Relaxed structures: P21/m Zn3Mo2O9(001) on Pnma GeSe(100)

2 cells of Zn3Mo2O9(001) on 6 of GeSe(100), with [100] along [010]; the film is strained by −1.9% and −3.3% in the plane and +2.9% along its normal. The learned potential PET-MAD placed the film on the substrate, for up to three pairs of terminations. DFT then relaxed up to 6 Å on each side of the interface, with the rest of the substrate held and the rest of the film rigid, and the same atoms of each slab alone.

The interface (60 Ge, 24 Mo, 108 O, 60 Se and 36 Zn atoms), relaxed in r2SCAN+rVV10:
288
Lattice="7.5709 0 0 0 13.7133 0 0 0 64" pbc="T T F"
Ge 2.833 2.819 6.945
Ge 6.619 2.819 6.945
Ge 2.833 7.39 6.945
Ge 6.619 7.39 6.945
Ge 2.833 11.962 6.945
Ge 6.619 11.962 6.945
Se 0.943 4.536 7.157
Se 4.729 4.536 7.157
Se 0.943 9.107 7.157
Se 4.729 9.107 7.157
Se 0.943 13.678 7.157
Se 4.729 13.678 7.157
Se 2.837 2.262 9.418
Se 6.622 2.262 9.418
Se 2.837 6.833 9.418
Se 6.622 6.833 9.418
Se 2.837 11.404 9.418
Se 6.622 11.404 9.418
Ge 0.944 0.552 9.633
Ge 4.729 0.552 9.633
Ge 0.944 5.123 9.633
Ge 4.729 5.123 9.633
Ge 0.944 9.694 9.633
Ge 4.729 9.694 9.633
Ge 2.839 4.04 12.461
Ge 6.625 4.04 12.461
Ge 2.839 8.611 12.461
Ge 6.625 8.611 12.461
Ge 2.839 13.182 12.461
Ge 6.625 13.182 12.461
Se 0.946 2.337 12.729
Se 4.732 2.337 12.729
Se 0.946 6.908 12.729
Se 4.732 6.908 12.729
Se 0.946 11.479 12.729
Se 4.732 11.479 12.729
Se 2.839 0.052 14.957
Se 6.625 0.052 14.957
Se 2.839 4.623 14.957
Se 6.625 4.623 14.957
Se 2.839 9.194 14.957
Se 6.625 9.194 14.957
Ge 0.946 1.754 15.225
Ge 4.732 1.754 15.225
Ge 0.946 6.325 15.225
Ge 4.732 6.325 15.225
Ge 0.946 10.896 15.225
Ge 4.732 10.896 15.225
Ge 2.839 2.817 17.913
Ge 6.625 2.817 17.913
Ge 2.839 7.388 17.913
Ge 6.625 7.388 17.913
Ge 2.839 11.959 17.913
Ge 6.625 11.959 17.913
Se 0.946 4.519 18.181
Se 4.732 4.519 18.181
Se 0.946 9.091 18.181
Se 4.732 9.091 18.181
Se 0.946 13.662 18.181
Se 4.732 13.662 18.181
Se 2.839 2.234 20.41
Se 6.625 2.234 20.41
Se 2.839 6.805 20.41
Se 6.625 6.805 20.41
Se 2.839 11.376 20.41
Se 6.625 11.376 20.41
Ge 0.946 0.531 20.677
Ge 4.732 0.531 20.677
Ge 0.946 5.103 20.677
Ge 4.732 5.103 20.677
Ge 0.946 9.674 20.677
Ge 4.732 9.674 20.677
Ge 2.839 4.04 23.366
Ge 6.625 4.04 23.366
Ge 2.839 8.611 23.366
Ge 6.625 8.611 23.366
Ge 2.839 13.182 23.366
Ge 6.625 13.182 23.366
Se 0.946 2.337 23.633
Se 4.732 2.337 23.633
Se 0.946 6.908 23.633
Se 4.732 6.908 23.633
Se 0.946 11.479 23.633
Se 4.732 11.479 23.633
Se 2.839 0.052 25.862
Se 6.625 0.052 25.862
Se 2.839 4.623 25.862
Se 6.625 4.623 25.862
Se 2.839 9.194 25.862
Se 6.625 9.194 25.862
Ge 0.946 1.754 26.13
Ge 4.732 1.754 26.13
Ge 0.946 6.325 26.13
Ge 4.732 6.325 26.13
Ge 0.946 10.896 26.13
Ge 4.732 10.896 26.13
Ge 2.894 7.445 28.848
Ge 6.679 2.841 28.931
Ge 6.686 7.436 28.932
Ge 2.886 2.834 28.957
Se 4.793 9.157 29.05
Ge 2.901 11.978 28.988
Ge 6.665 11.976 28.98
Se 0.999 4.56 29.137
Se 4.784 4.555 29.122
Se 0.996 13.696 29.11
Se 1 9.155 29.168
Se 4.782 13.702 29.223
Se 2.917 6.871 31.324
Se 6.681 2.306 31.426
Se 6.68 6.854 31.434
Se 2.872 2.276 31.458
Se 2.897 11.4 31.477
Se 6.679 11.389 31.47
Ge 0.978 0.547 31.572
Ge 4.78 5.136 31.582
Ge 1.032 5.164 31.602
Ge 4.785 9.647 31.554
Ge 4.788 0.605 31.689
Ge 1.009 9.685 31.654
O 4.872 3.096 34.21
O 1.629 6.624 34.16
O 4.924 10.164 34.259
O 1.892 13.492 34.35
O 2.305 3.206 35.406
O 2.313 10.051 35.398
Mo 4.062 3.175 35.689
Mo 0.949 6.628 35.703
Mo 4.064 10.081 35.718
Mo 1.012 13.484 35.793
O 0 1.271 35.967
O 7.538 5.123 35.965
O 7.539 8.134 35.971
O 0.003 11.981 35.967
Zn 0.555 3.2 36.107
Zn 0.557 10.054 36.103
O 4.547 1.711 36.643
O 4.606 4.677 36.551
O 4.593 8.581 36.584
O 4.528 11.543 36.677
O 2.273 6.625 36.898
Zn 4.154 6.623 36.9
Zn 4.099 13.491 37.002
O 2.208 13.487 37.12
Zn 6.384 4.88 37.837
Zn 6.393 1.515 37.852
O 7.254 3.198 37.864
Zn 6.395 8.37 37.851
O 7.256 10.058 37.864
Zn 6.397 11.742 37.857
O 5.695 6.625 38.065
O 5.71 13.485 38.08
O 2.693 3.193 39.163
O 2.694 10.052 39.162
O 0.446 1.181 39.532
Zn 0.76 3.203 39.535
O 0.454 5.228 39.518
O 0.447 8.034 39.522
Zn 0.762 10.06 39.535
O 0.449 12.082 39.525
O 5.163 1.804 39.694
O 5.156 4.591 39.682
O 5.162 8.659 39.687
O 5.16 11.447 39.695
Zn 4.893 6.624 39.852
Zn 4.897 13.481 39.861
O 2.944 6.635 39.967
O 2.949 13.49 39.993
Mo 4.167 3.195 40.133
Mo 4.167 10.052 40.133
Mo 1.211 6.631 40.29
Mo 1.211 13.488 40.29
O 0.678 3.204 41.5
O 0.678 10.061 41.5
O 5.437 6.632 41.681
O 5.437 13.489 41.681
O 3.783 3.201 41.85
O 3.783 10.058 41.85
O 0.968 6.624 42.03
O 0.968 13.481 42.03
Mo 0.437 3.2 43.24
Mo 0.437 10.056 43.24
Mo 5.053 6.638 43.397
Mo 5.053 13.494 43.397
O 6.287 3.229 43.561
O 6.287 10.085 43.561
Zn 4.358 3.21 43.742
Zn 4.358 10.066 43.742
O 4.077 1.19 43.857
O 4.074 5.244 43.856
O 4.077 8.047 43.857
O 4.074 12.1 43.856
O 1.19 1.791 44.016
O 1.171 4.592 44.042
Zn 0.86 6.625 43.993
O 1.19 8.647 44.016
O 1.171 11.448 44.042
Zn 0.86 13.482 43.993
O 6.517 6.595 44.368
O 6.517 13.452 44.368
O 3.518 3.204 45.524
O 3.518 10.061 45.524
Zn 2.735 1.484 45.58
Zn 2.735 4.915 45.584
O 1.945 6.626 45.639
Zn 2.735 8.341 45.58
Zn 2.735 11.772 45.584
O 1.945 13.482 45.639
O 6.52 3.229 46.796
O 6.52 10.086 46.796
O 4.272 1.181 47.146
O 4.297 5.236 47.122
O 4.272 8.038 47.146
O 4.297 12.093 47.122
Zn 4.607 3.204 47.17
Zn 4.607 10.061 47.17
O 1.387 1.785 47.307
O 1.395 4.59 47.311
O 1.387 8.642 47.307
O 1.395 11.447 47.311
Zn 1.107 6.623 47.424
Zn 1.107 13.479 47.424
O 6.75 6.609 47.603
O 6.75 13.466 47.603
Mo 0.414 3.195 47.767
Mo 0.414 10.052 47.767
Mo 5.029 6.631 47.923
Mo 5.029 13.488 47.923
O 4.496 3.204 49.133
O 4.496 10.061 49.133
O 1.684 6.632 49.315
O 1.684 13.489 49.315
O 0.03 3.201 49.483
O 0.03 10.058 49.483
O 4.786 6.624 49.663
O 4.786 13.481 49.663
Mo 4.255 3.2 50.873
Mo 4.255 10.056 50.873
Mo 1.3 6.638 51.031
Mo 1.3 13.494 51.031
O 2.534 3.229 51.194
O 2.534 10.085 51.194
Zn 0.58 3.214 51.32
Zn 0.58 10.07 51.32
O 0.321 1.181 51.478
O 0.313 5.244 51.481
O 0.321 8.038 51.478
O 0.313 12.1 51.481
O 5 1.79 51.645
O 5.02 4.597 51.645
Zn 4.705 6.619 51.62
O 5 8.647 51.645
O 5.02 11.453 51.645
Zn 4.705 13.476 51.62
O 2.776 6.629 51.995
O 2.776 13.486 51.995
O 7.332 3.204 53.095
O 7.332 10.06 53.095
Zn 6.618 1.467 53.317
Zn 6.635 4.944 53.334
O 5.771 6.63 53.285
Zn 6.618 8.324 53.317
Zn 6.635 11.801 53.334
O 5.771 13.487 53.285
Zn 1.263 3.197 54.318
O 3.142 3.204 54.26
Zn 1.263 10.053 54.318
O 3.142 10.061 54.26
O 0.817 1.259 54.633
O 0.819 5.138 54.644
O 0.817 8.115 54.633
O 0.819 11.994 54.644
Zn 4.844 6.631 55
Zn 4.844 13.487 55
O 5.442 1.696 55.175
O 5.446 4.709 55.179
O 5.442 8.553 55.175
O 5.446 11.565 55.179
Mo 4.466 3.203 55.453
Mo 1.351 6.631 55.53
Mo 4.466 10.059 55.453
Mo 1.351 13.487 55.53
O 3.119 6.634 55.746
O 3.119 13.491 55.746
O 3.799 3.201 57
O 0.588 6.633 57.033
O 3.799 10.057 57
O 0.588 13.49 57.033

The strained slab of P21/m Zn3Mo2O9(001) alone (24 Mo, 108 O and 36 Zn atoms), relaxed in r2SCAN+rVV10:
168
Lattice="7.5709 0 0 0 13.7133 0 0 0 36" pbc="T T F"
O 4.84 3.196 6.553
O 1.653 6.628 6.568
O 4.839 10.054 6.552
O 1.663 13.484 6.575
O 2.322 3.198 7.839
O 2.322 10.053 7.839
Mo 4.088 3.197 8.061
Mo 0.977 6.625 8.11
Mo 4.088 10.054 8.061
Mo 0.979 13.482 8.114
O 7.568 1.272 8.394
O 7.566 5.12 8.389
O 7.567 8.129 8.394
O 7.567 11.977 8.39
Zn 0.589 3.197 8.564
Zn 0.589 10.053 8.564
O 4.625 1.714 8.958
O 4.626 4.681 8.955
O 4.627 8.572 8.957
O 4.625 11.539 8.955
O 2.298 6.623 9.308
Zn 4.175 6.627 9.295
O 2.296 13.48 9.318
Zn 4.173 13.484 9.298
Zn 6.392 4.885 10.249
Zn 6.392 11.742 10.249
Zn 6.397 1.508 10.255
O 7.25 3.198 10.288
Zn 6.398 8.365 10.256
O 7.25 10.055 10.289
O 5.697 6.625 10.483
O 5.697 13.482 10.483
O 2.682 3.19 11.573
O 2.682 10.047 11.573
O 0.438 1.175 11.934
O 0.445 5.226 11.927
O 0.438 8.032 11.934
O 0.444 12.082 11.927
Zn 0.752 3.2 11.954
Zn 0.752 10.057 11.954
O 5.151 1.801 12.097
O 5.144 4.589 12.094
O 5.151 8.658 12.097
O 5.144 11.446 12.094
Zn 4.881 6.623 12.262
Zn 4.881 13.479 12.262
O 2.933 6.633 12.382
O 2.933 13.49 12.383
Mo 4.155 3.193 12.544
Mo 4.155 10.05 12.544
Mo 1.2 6.629 12.7
Mo 1.2 13.485 12.7
O 0.667 3.202 13.91
O 0.667 10.059 13.91
O 5.426 6.63 14.092
O 5.426 13.486 14.092
O 3.772 3.199 14.261
O 3.772 10.056 14.261
O 0.957 6.622 14.441
O 0.957 13.478 14.441
Mo 0.426 3.197 15.651
Mo 0.426 10.054 15.651
Mo 5.042 6.635 15.808
Mo 5.042 13.492 15.808
O 6.276 3.226 15.971
O 6.276 10.083 15.971
Zn 4.347 3.207 16.152
Zn 4.347 10.064 16.152
O 4.066 1.188 16.268
O 4.063 5.241 16.267
O 4.066 8.044 16.268
O 4.063 12.098 16.267
O 1.179 1.788 16.427
Zn 0.849 6.623 16.404
O 1.179 8.645 16.427
Zn 0.849 13.479 16.404
O 1.16 4.589 16.453
O 1.16 11.446 16.453
O 6.506 6.593 16.779
O 6.506 13.449 16.779
O 3.507 3.202 17.935
O 3.507 10.059 17.935
Zn 2.724 1.482 17.991
Zn 2.724 4.913 17.995
O 1.934 6.623 18.05
Zn 2.724 8.339 17.991
Zn 2.724 11.77 17.995
O 1.934 13.48 18.05
O 6.509 3.227 19.207
O 6.509 10.084 19.207
O 4.286 5.234 19.533
O 4.286 12.09 19.533
O 4.261 1.178 19.557
Zn 4.596 3.202 19.58
O 4.261 8.035 19.557
Zn 4.596 10.059 19.58
O 1.376 1.783 19.718
O 1.384 4.587 19.721
O 1.376 8.64 19.718
O 1.384 11.444 19.721
Zn 1.096 6.62 19.835
Zn 1.096 13.477 19.835
O 6.739 6.607 20.014
O 6.739 13.463 20.014
Mo 0.403 3.193 20.178
Mo 0.403 10.05 20.178
Mo 5.018 6.629 20.334
Mo 5.018 13.485 20.334
O 4.485 3.202 21.544
O 4.485 10.059 21.544
O 1.673 6.63 21.725
O 1.673 13.486 21.725
O 0.019 3.199 21.894
O 0.019 10.056 21.894
O 4.775 6.622 22.074
O 4.775 13.478 22.074
Mo 4.244 3.197 23.284
Mo 4.244 10.054 23.284
Mo 1.29 6.635 23.441
Mo 1.29 13.492 23.441
O 2.523 3.226 23.605
O 2.523 10.083 23.605
Zn 0.569 3.211 23.731
Zn 0.569 10.068 23.731
O 0.31 1.178 23.889
O 0.302 5.241 23.892
O 0.31 8.035 23.889
O 0.302 12.098 23.892
Zn 4.694 6.617 24.03
Zn 4.694 13.473 24.03
O 4.989 1.788 24.056
O 5.009 4.594 24.055
O 4.989 8.645 24.056
O 5.009 11.451 24.055
O 2.765 6.627 24.406
O 2.765 13.484 24.406
O 7.321 3.201 25.506
O 7.321 10.058 25.506
Zn 6.607 1.465 25.727
Zn 6.624 4.942 25.744
O 5.76 6.628 25.696
Zn 6.607 8.321 25.727
Zn 6.624 11.799 25.744
O 5.76 13.485 25.696
Zn 1.252 3.194 26.728
O 3.131 3.202 26.671
Zn 1.252 10.051 26.728
O 3.131 10.059 26.671
O 0.806 1.256 27.043
O 0.806 8.113 27.043
O 0.808 5.135 27.054
O 0.808 11.992 27.054
Zn 4.833 6.628 27.411
Zn 4.833 13.485 27.411
O 5.431 1.693 27.586
O 5.435 4.706 27.59
O 5.431 8.55 27.586
O 5.435 11.563 27.59
Mo 4.455 3.2 27.864
Mo 1.34 6.628 27.941
Mo 4.455 10.057 27.864
Mo 1.34 13.485 27.941
O 3.107 6.632 28.157
O 3.107 13.489 28.157
O 3.788 3.198 29.41
O 0.577 6.631 29.444
O 3.788 10.055 29.41
O 0.577 13.487 29.444
